Relaxed structures from a DFT study of an adlayer of CH3 on Ru/Si-terminated CsCl-type RuSi(110)

They can include metastable forms and reference structures, such as a clean host or a free molecule. Learned potentials proposed many of the starting structures, and made any amorphous part.

A slab (C13H39Ru32Si32), relaxed in rev-vdW-DF2 with the first 32 atoms held:
116
Lattice="10.1525 0 0 -3.3842 9.5719 0 0 0 22.5" pbc="T T F"
Ru 0.846 1.196 6
Si 3.384 1.196 6
Ru 5.922 1.196 6
Si 8.46 1.196 6
Si 0 3.59 6
Ru 2.538 3.59 6
Si 5.076 3.59 6
Ru 7.614 3.59 6
Ru -0.846 5.982 6
Si 1.692 5.982 6
Ru 4.23 5.982 6
Si 6.768 5.982 6
Si -1.692 8.375 6
Ru 0.846 8.375 6
Si 3.384 8.375 6
Ru 5.922 8.375 6
Si 0 0 8.072
Ru 2.538 0 8.072
Si 5.076 0 8.072
Ru 7.614 0 8.072
Ru -0.846 2.393 8.072
Si 1.692 2.393 8.072
Ru 4.23 2.393 8.072
Si 6.768 2.393 8.072
Si -1.692 4.786 8.072
Ru 0.846 4.786 8.072
Si 3.384 4.786 8.072
Ru 5.922 4.786 8.072
Ru -2.538 7.179 8.072
Si 0 7.179 8.072
Ru 2.538 7.179 8.072
Si 5.076 7.179 8.072
Ru 0.833 1.198 10.017
Ru 2.511 3.635 10.037
Ru 4.205 6.026 9.992
Ru 7.689 3.497 10.096
Ru -0.865 5.95 10.067
Si -1.666 8.297 10.118
Ru 0.865 8.388 10.057
Ru 5.964 8.369 10.072
Si 3.301 1.167 10.15
Ru 5.926 1.19 10.212
Si 8.469 1.2 10.173
Si 4.968 3.53 10.185
Si 6.743 6.035 10.193
Si 0.082 3.605 10.252
Si 1.689 6.006 10.328
Si 3.424 8.363 10.281
H 4.731 6.033 11.932
Si 10.098 0.094 11.962
Ru 5.956 4.676 11.954
Ru 3.925 2.293 12.113
Si -1.66 4.762 12.061
Ru -1.004 9.376 12.113
Ru -0.693 2.431 12.234
Ru 7.73 0.006 12.27
Si 6.991 2.373 12.273
Ru 2.383 7.399 12.301
Si 5.158 0.095 12.369
Ru 0.804 4.945 12.367
Ru -2.45 7.046 12.455
Si 1.559 1.976 13.109
C 4.599 6.215 13.079
Si 2.817 4.071 13.201
H 3.461 6.14 13.179
Si 0.063 7.178 13.251
Si 5.511 7.771 13.507
H 5.459 3.852 13.729
H 4.857 5.482 13.845
C 6.325 3.179 13.889
C -2.294 8.693 13.852
H -1.331 9.37 13.895
C 4.604 0.817 14.058
H 4.141 1.833 14.09
H -3.103 9.402 14.122
C 7.548 5.892 14.29
H 3.832 0.153 14.429
C 7.626 0.335 14.427
C 9.132 2.656 14.364
H 8.261 5.069 14.405
H 6.568 5.458 14.449
C 2.507 7.572 14.425
H 7.076 3.697 14.47
H 7.094 1.26 14.575
H 8.163 2.315 14.649
H 5.863 2.456 14.555
C 0.716 4.89 14.559
H 3.566 7.572 14.627
H -0.966 3.683 14.682
H 5.42 0.839 14.788
H -2.077 8.186 14.789
H 8.606 0.446 14.893
H 0.803 3.867 14.889
H -0.262 5.237 14.891
H 2.14 6.665 14.873
H 2.057 8.425 14.921
H -0.327 2.078 14.966
H 3.688 9.171 14.98
C 1.746 1.72 15.083
C 3.445 4.281 15.053
H 1.448 5.449 15.125
H 7.716 6.548 15.138
H 4.395 3.767 15.238
C -0.105 7.509 15.231
H 1.167 0.856 15.436
H 2.786 1.552 15.377
H 3.573 5.329 15.352
C 5.599 7.651 15.474
H -0.211 8.568 15.495
H 1.387 2.555 15.691
H -0.966 6.995 15.663
H 2.725 3.851 15.752
H 5.619 6.594 15.768
H 0.736 7.149 15.818
H 6.486 8.129 15.911
H 4.745 8.098 15.989

A slab (C13H39Ru32Si32), relaxed in rev-vdW-DF2 with the first 32 atoms held:
116
Lattice="10.1525 0 0 -3.3842 9.5719 0 0 0 22.5" pbc="T T F"
Ru 0.846 1.196 6
Si 3.384 1.196 6
Ru 5.922 1.196 6
Si 8.46 1.196 6
Si 0 3.59 6
Ru 2.538 3.59 6
Si 5.076 3.59 6
Ru 7.614 3.59 6
Ru -0.846 5.982 6
Si 1.692 5.982 6
Ru 4.23 5.982 6
Si 6.768 5.982 6
Si -1.692 8.375 6
Ru 0.846 8.375 6
Si 3.384 8.375 6
Ru 5.922 8.375 6
Si 0 0 8.072
Ru 2.538 0 8.072
Si 5.076 0 8.072
Ru 7.614 0 8.072
Ru -0.846 2.393 8.072
Si 1.692 2.393 8.072
Ru 4.23 2.393 8.072
Si 6.768 2.393 8.072
Si -1.692 4.786 8.072
Ru 0.846 4.786 8.072
Si 3.384 4.786 8.072
Ru 5.922 4.786 8.072
Ru -2.538 7.179 8.072
Si 0 7.179 8.072
Ru 2.538 7.179 8.072
Si 5.076 7.179 8.072
Ru 0.811 1.199 10.041
Ru 2.519 3.608 10.037
Ru 4.217 5.992 10.003
Ru 0.86 8.349 10.029
Ru 5.923 8.392 10.038
Si 3.348 1.193 10.15
Ru 5.884 1.17 10.13
Ru 7.671 3.544 10.07
Ru -0.873 5.921 10.112
Si 6.731 6.002 10.119
Si -1.661 8.324 10.134
Si 8.423 1.228 10.194
Si 5.016 3.542 10.225
Si 3.406 8.358 10.224
Si 0.073 3.578 10.253
Si 1.659 5.968 10.306
Si 10.084 0.035 11.98
H 3.678 5.862 11.963
Si -1.596 4.713 12.137
Ru 5.999 4.723 12.052
Ru -0.857 9.478 12.055
Ru 7.658 0.012 12.228
Ru -0.761 2.372 12.249
Ru 3.966 2.382 12.213
Ru 2.401 7.324 12.238
Ru 7.575 7.263 12.184
Si 5.178 0.069 12.315
Ru 0.855 4.814 12.382
Si 6.979 2.447 12.813
C 4.445 6.029 12.797
H 4.837 3.719 12.896
Si 1.569 2.106 13.033
Si 0.067 7.167 13.022
Si 5.307 7.605 13.232
Si 2.886 4.171 13.379
C 7.625 5.417 13.667
H 4.13 5.678 13.784
C -2.437 8.808 13.768
H 6.566 5.11 13.889
H -1.47 9.377 13.891
C 4.597 0.735 14.009
H 7.673 6.482 13.974
H 4.207 1.784 14.092
H -3.206 9.552 14.051
H 3.806 0.098 14.39
C 9.113 2.473 14.396
C 2.412 7.394 14.368
C 4.379 9.514 14.439
H 8.194 4.937 14.471
C 0.586 4.767 14.562
H -2.4 8.151 14.633
H 5.422 0.717 14.724
H 7.095 0.761 14.661
C 6.407 2.854 14.686
H 5.374 3.173 14.668
H 3.429 7.183 14.66
H 8.288 1.904 14.77
H -1.189 3.482 14.75
H -0.409 5.117 14.817
H 1.85 6.569 14.753
H 8.739 0.175 14.861
H -0.184 2.069 14.921
H 0.662 3.759 14.931
H 2.082 8.309 14.857
C 1.803 1.769 15.012
C -0.32 7.419 14.985
H 3.971 8.692 15.002
H 7.002 3.674 15.088
H 2.827 1.468 15.239
C 3.488 4.337 15.235
H 1.258 5.349 15.178
C 5.655 7.208 15.154
H 4.507 4.734 15.299
H 6.265 6.31 15.302
H -1.239 6.907 15.296
H -0.439 8.47 15.269
H 1.16 0.96 15.38
H 6.484 2.074 15.454
H 0.451 7.034 15.648
H 1.592 2.623 15.662
H 3.509 3.354 15.718
H 4.735 7.023 15.723
H 6.157 8.03 15.679
H 2.858 4.99 15.847
